Relaxed surfaces of DyCu2Si2 (I4/mmm)

Miller indices refer to the conventional cell with roughly a = 3.9 Å, c = 9.9 Å. A slab's termination, or an adsorbate's site, needn't be the most stable one. Unless it was free, the lattice is the bulk crystal's, which may come from another functional.

A (103) slab (8 Cu, 4 Dy and 8 Si atoms), relaxed in r2SCAN:
20
Lattice="3.9543 0 0 -1.9771 7.7257 0 0 0 24.208" pbc="T T F"
Cu 1.977 1.542 7.982
Si 0 6.909 7.994
Dy 1.977 4.819 8.429
Si 0 2.585 8.488
Cu 0 0.156 8.807
Cu 0 6.267 10.305
Si 0 3.893 10.454
Dy 1.977 1.635 10.817
Si 1.977 7.121 11.177
Cu 1.977 4.753 11.485
Cu 0 3.245 12.723
Si 0 0.877 13.031
Dy 0 6.363 13.391
Si 1.977 4.105 13.754
Cu 1.977 1.731 13.903
Cu 0 0.116 15.401
Si 1.977 5.413 15.72
Dy 0 3.179 15.779
Si 1.977 1.089 16.214
Cu 0 6.455 16.226

A (103) slab with H added as an adsorbate (16 Cu, 8 Dy, 1 H and 16 Si atoms), relaxed in r2SCAN with the first 20 atoms held:
41
Lattice="7.9085 0 0 -1.9771 7.7257 0 0 0 24.208" pbc="T T F"
Cu 1.977 1.542 6.732
Cu 5.931 1.542 6.732
Si 0 6.909 6.744
Si 3.954 6.909 6.744
Si 0 2.585 7.238
Si 3.954 2.585 7.238
Dy 1.977 4.819 7.179
Dy 5.931 4.819 7.179
Cu 0 0.156 7.557
Cu 3.954 0.156 7.557
Cu 0 6.267 9.055
Cu 3.954 6.267 9.055
Si 0 3.893 9.204
Si 3.954 3.893 9.204
Dy 1.977 1.635 9.567
Dy 5.931 1.635 9.567
Si 1.977 7.121 9.927
Si 5.931 7.121 9.927
Cu 1.977 4.753 10.235
Cu 5.931 4.753 10.235
Cu -0.003 3.231 11.476
Cu 3.96 3.224 11.474
Si 0.006 0.871 11.774
Si 3.956 0.866 11.783
Dy 3.952 6.329 12.102
Dy 0.005 6.357 12.144
Si 1.977 4.09 12.492
Si 5.936 4.104 12.496
Cu 1.979 1.706 12.69
Cu 5.938 1.744 12.664
Cu 0.023 0.13 14.152
Cu 3.927 0.113 14.167
Si 5.933 5.439 14.443
Dy -0.002 3.191 14.526
Dy 3.958 3.189 14.524
Si 1.97 5.415 14.46
Si 5.928 1.008 14.896
Si 1.977 1.109 15.027
Cu 3.952 6.418 15.005
Cu -0.003 6.467 14.99
H 5.931 2.342 15.768

A (103) slab with H added as an adsorbate (16 Cu, 8 Dy, 1 H and 16 Si atoms), relaxed in r2SCAN with the first 20 atoms held:
41
Lattice="7.9085 0 0 -1.9771 7.7257 0 0 0 24.208" pbc="T T F"
Cu 1.977 1.542 6.732
Cu 5.931 1.542 6.732
Si 0 6.909 6.744
Si 3.954 6.909 6.744
Si 0 2.585 7.238
Si 3.954 2.585 7.238
Dy 1.977 4.819 7.179
Dy 5.931 4.819 7.179
Cu 0 0.156 7.557
Cu 3.954 0.156 7.557
Cu 0 6.267 9.055
Cu 3.954 6.267 9.055
Si 0 3.893 9.204
Si 3.954 3.893 9.204
Dy 1.977 1.635 9.567
Dy 5.931 1.635 9.567
Si 1.977 7.121 9.927
Si 5.931 7.121 9.927
Cu 1.977 4.753 10.235
Cu 5.931 4.753 10.235
Cu -0.008 3.256 11.474
Cu 3.962 3.261 11.474
Si -0.004 0.898 11.749
Si 3.965 0.9 11.746
Dy 0.002 6.355 12.14
Dy 3.952 6.365 12.122
Si 1.978 4.063 12.522
Si 5.933 4.111 12.511
Cu 1.982 1.646 12.741
Cu 5.933 1.718 12.683
Cu -0.01 0.208 14.067
Cu 3.964 0.213 14.061
Si 1.973 5.482 14.432
Si 5.933 5.479 14.456
Dy -0.006 3.245 14.563
Dy 3.962 3.248 14.557
Cu 3.949 6.53 14.938
Si 5.932 1.145 14.998
Cu 0.003 6.504 15.025
Si 1.976 1.131 15.142
H 1.984 0 16.271

A (103) slab with CO added as an adsorbate (1 C, 16 Cu, 8 Dy, 1 O and 16 Si atoms), relaxed in r2SCAN with the first 20 atoms held:
42
Lattice="7.9085 0 0 -1.9771 7.7257 0 0 0 24.208" pbc="T T F"
Cu 1.977 1.542 6.732
Cu 5.931 1.542 6.732
Si 0 6.909 6.744
Si 3.954 6.909 6.744
Si 0 2.585 7.238
Si 3.954 2.585 7.238
Dy 1.977 4.819 7.179
Dy 5.931 4.819 7.179
Cu 0 0.156 7.557
Cu 3.954 0.156 7.557
Cu 0 6.267 9.055
Cu 3.954 6.267 9.055
Si 0 3.893 9.204
Si 3.954 3.893 9.204
Dy 1.977 1.635 9.567
Dy 5.931 1.635 9.567
Si 1.977 7.121 9.927
Si 5.931 7.121 9.927
Cu 1.977 4.753 10.235
Cu 5.931 4.753 10.235
Cu -0.001 3.245 11.469
Cu 3.957 3.249 11.471
Si 0.004 0.877 11.788
Si 3.958 0.879 11.786
Dy 3.956 6.367 12.133
Dy 0.002 6.381 12.23
Si 1.977 4.111 12.496
Si 5.937 4.117 12.494
Cu 1.982 1.753 12.624
Cu 5.937 1.75 12.64
Cu 3.947 0.101 14.149
Cu 0.006 0.098 14.152
Si 1.97 5.429 14.44
Si 5.939 5.424 14.444
Dy 0.002 3.171 14.514
Dy 3.955 3.178 14.513
Si 1.978 1.093 14.927
Si 5.932 1.081 14.951
Cu 3.955 6.45 14.969
Cu 0.001 6.415 15.26
C 0.002 6.423 17.105
O 0.002 6.434 18.242

A (103) slab with CO added as an adsorbate (1 C, 16 Cu, 8 Dy, 1 O and 16 Si atoms), relaxed in r2SCAN with the first 20 atoms held:
42
Lattice="7.9085 0 0 -1.9771 7.7257 0 0 0 24.208" pbc="T T F"
Cu 1.977 1.542 6.732
Cu 5.931 1.542 6.732
Si 0 6.909 6.744
Si 3.954 6.909 6.744
Si 0 2.585 7.238
Si 3.954 2.585 7.238
Dy 1.977 4.819 7.179
Dy 5.931 4.819 7.179
Cu 0 0.156 7.557
Cu 3.954 0.156 7.557
Cu 0 6.267 9.055
Cu 3.954 6.267 9.055
Si 0 3.893 9.204
Si 3.954 3.893 9.204
Dy 1.977 1.635 9.567
Dy 5.931 1.635 9.567
Si 1.977 7.121 9.927
Si 5.931 7.121 9.927
Cu 1.977 4.753 10.235
Cu 5.931 4.753 10.235
Cu 0.001 3.239 11.461
Cu 3.956 3.234 11.472
Si 0.003 0.873 11.787
Si 3.958 0.871 11.793
Dy 0.002 6.356 12.146
Dy 3.956 6.356 12.138
Si 1.979 4.101 12.499
Si 5.936 4.1 12.499
Cu 1.979 1.735 12.646
Cu 5.939 1.734 12.648
Cu -0.002 0.08 14.154
Cu 3.955 0.084 14.16
Dy 3.956 3.161 14.512
Si 1.978 5.395 14.47
Si 5.931 5.394 14.471
Dy 0.002 3.146 14.56
Si 1.978 1.055 14.946
Si 5.932 1.055 14.949
Cu 0 6.428 14.989
Cu 3.955 6.427 14.983
C -0.002 2.722 17.011
O -0.003 2.474 18.118
